Relaxed structures: R-3m Y2C(10-14) on C2/c LuNbO4(010)

2 cells of Y2C(10-14) on 2 of LuNbO4(010), with [1-210] along [100]; the film is strained by +1.0% and −4.1% in the plane and +1.3% along its normal. The learned potential PET-MAD placed the film on the substrate, for up to three pairs of terminations. DFT then relaxed up to 6 Å on each side of the interface, with the rest of the substrate held and the rest of the film rigid, and the same atoms of each slab alone.

The interface (10 C, 16 Lu, 16 Nb, 64 O and 20 Y atoms), relaxed in r2SCAN+rVV10:
126
Lattice="-4.6729 5.1506 0 -5.365 -5.1506 0 0 0 48" pbc="T T F"
O -5.234 -1.094 7.238
O -7.309 1.109 7.234
O -2.29 1.109 7.234
O -4.888 4.057 7.238
Lu -3.941 -2.572 8.234
Lu -3.595 2.579 8.234
Nb -6.276 0.005 8.266
Nb -1.257 0.005 8.266
O -5.396 -3.905 9.11
O -7.494 -1.245 9.104
O -2.475 -1.245 9.104
O -5.05 1.246 9.11
O -4.931 -1.305 9.91
O -7.613 1.306 9.907
O -2.594 1.306 9.907
O -4.585 3.845 9.91
Nb -8.783 0.002 10.686
Nb -3.764 0.002 10.686
Lu -6.446 -2.574 10.922
Lu -6.1 2.576 10.922
O -5.319 -4.286 11.8
O -7.574 -0.865 11.799
O -2.555 -0.865 11.799
O -4.973 0.864 11.8
O -5.149 -1.707 12.642
O -7.399 1.707 12.642
O -2.38 1.707 12.642
O -4.803 3.443 12.642
Lu -6.274 0 13.553
Lu -1.255 0 13.553
Nb -3.937 -2.575 13.75
Nb -3.591 2.575 13.75
O -5.084 -3.866 14.587
O -7.809 -1.284 14.587
O -2.79 -1.284 14.587
O -4.738 1.284 14.587
O -5.3 -1.284 15.268
O -7.248 1.284 15.268
O -2.229 1.284 15.268
O -4.954 3.867 15.268
Nb -6.447 -2.575 16.105
Nb -6.101 2.575 16.105
Lu -8.783 0 16.302
Lu -3.764 0 16.302
O -5.235 -3.443 17.212
O -7.658 -1.707 17.212
O -2.639 -1.707 17.212
O -4.889 1.707 17.212
O -5.062 -0.868 17.997
O -7.485 0.868 17.997
O -2.466 0.868 17.997
O -4.716 4.283 17.997
Lu -3.937 -2.575 18.908
Lu -3.591 2.575 18.908
Nb -6.274 0 19.105
Nb -1.255 0 19.105
O -5.473 -3.86 19.942
O -7.421 -1.291 19.942
O -2.402 -1.291 19.942
O -5.127 1.291 19.942
O -4.911 -1.291 20.623
O -7.636 1.291 20.623
O -2.617 1.291 20.623
O -4.565 3.86 20.623
Nb -8.783 0 21.459
Nb -3.764 0 21.459
Lu -6.447 -2.575 21.657
Lu -6.101 2.575 21.657
O -5.322 -4.283 22.567
O -7.572 -0.868 22.567
O -2.553 -0.868 22.567
O -4.976 0.868 22.567
O -5.159 -1.703 23.369
O -7.388 1.689 23.373
O -2.365 1.707 23.361
O -4.812 3.463 23.367
Lu -1.246 0.005 24.247
Lu -6.276 0.005 24.257
Nb -3.933 -2.578 24.459
Nb -3.587 2.586 24.451
O -2.763 -1.276 25.229
O -4.758 1.292 25.237
O -5.092 -3.88 25.288
O -7.791 -1.268 25.292
O -5.271 -1.328 26.023
O -2.267 1.32 26.009
O -7.279 1.324 26.124
O -4.896 3.856 26.09
Lu -3.771 -0.015 26.784
Nb -6.471 -2.575 26.856
Lu -8.775 0.026 26.913
Nb -6.056 2.6 26.945
O -5.425 -3.7 27.938
O -7.538 -1.472 27.944
O -2.599 -1.363 27.886
O -4.905 1.354 27.897
Y -2.7 -1.47 30.058
Y -5.07 1.163 30.064
Y -5.178 -3.661 30.224
Y -7.468 -1.138 30.226
C -5.057 -1.229 30.424
C -7.477 1.256 30.35
Y -7.52 1.202 32.728
Y -5.167 -1.357 32.769
C -5.276 -3.811 32.882
C -7.612 -1.238 32.882
Y -2.328 1.482 32.913
Y -4.663 4.059 32.9
Y -5.329 -3.859 35.328
Y -7.665 -1.284 35.328
C -2.387 1.409 35.442
C -4.723 3.984 35.442
Y -2.479 -1.052 35.55
Y -4.815 1.523 35.55
Y -2.409 1.367 37.958
Y -4.745 3.943 37.958
C -2.504 -1.085 38.052
Y -4.938 -0.964 38.079
C -4.84 1.49 38.052
Y -7.274 1.611 38.079
Y -2.588 -1.177 40.511
C -5.02 -1.055 40.49
Y -4.924 1.398 40.511
C -7.357 1.52 40.49
Y -5.014 -3.411 40.758
Y -7.351 -0.835 40.758

The strained slab of R-3m Y2C(10-14) alone (10 C and 20 Y atoms), relaxed in r2SCAN+rVV10:
30
Lattice="-4.6729 5.1506 0 -5.365 -5.1506 0 0 0 24" pbc="T T F"
Y -2.626 -1.386 6.71
Y -4.963 1.19 6.71
Y -5.067 -3.617 6.936
Y -7.404 -1.042 6.936
C -4.966 -1.167 6.962
C -7.303 1.408 6.962
C -5.165 -3.722 9.365
Y -5.058 -1.269 9.356
C -7.501 -1.147 9.365
Y -7.395 1.306 9.356
Y -2.246 1.54 9.479
Y -4.582 4.115 9.479
Y -5.227 -3.782 11.884
Y -7.564 -1.207 11.884
C -2.285 1.485 11.998
C -4.621 4.061 11.998
Y -2.377 -0.976 12.106
Y -4.714 1.6 12.106
Y -2.307 1.444 14.514
Y -4.643 4.019 14.514
C -2.402 -1.009 14.609
Y -4.836 -0.888 14.635
C -4.738 1.566 14.609
Y -7.172 1.688 14.635
C -4.918 -0.979 17.046
C -7.255 1.596 17.046
Y -2.486 -1.101 17.068
Y -4.822 1.475 17.068
Y -4.912 -3.334 17.314
Y -7.249 -0.759 17.314
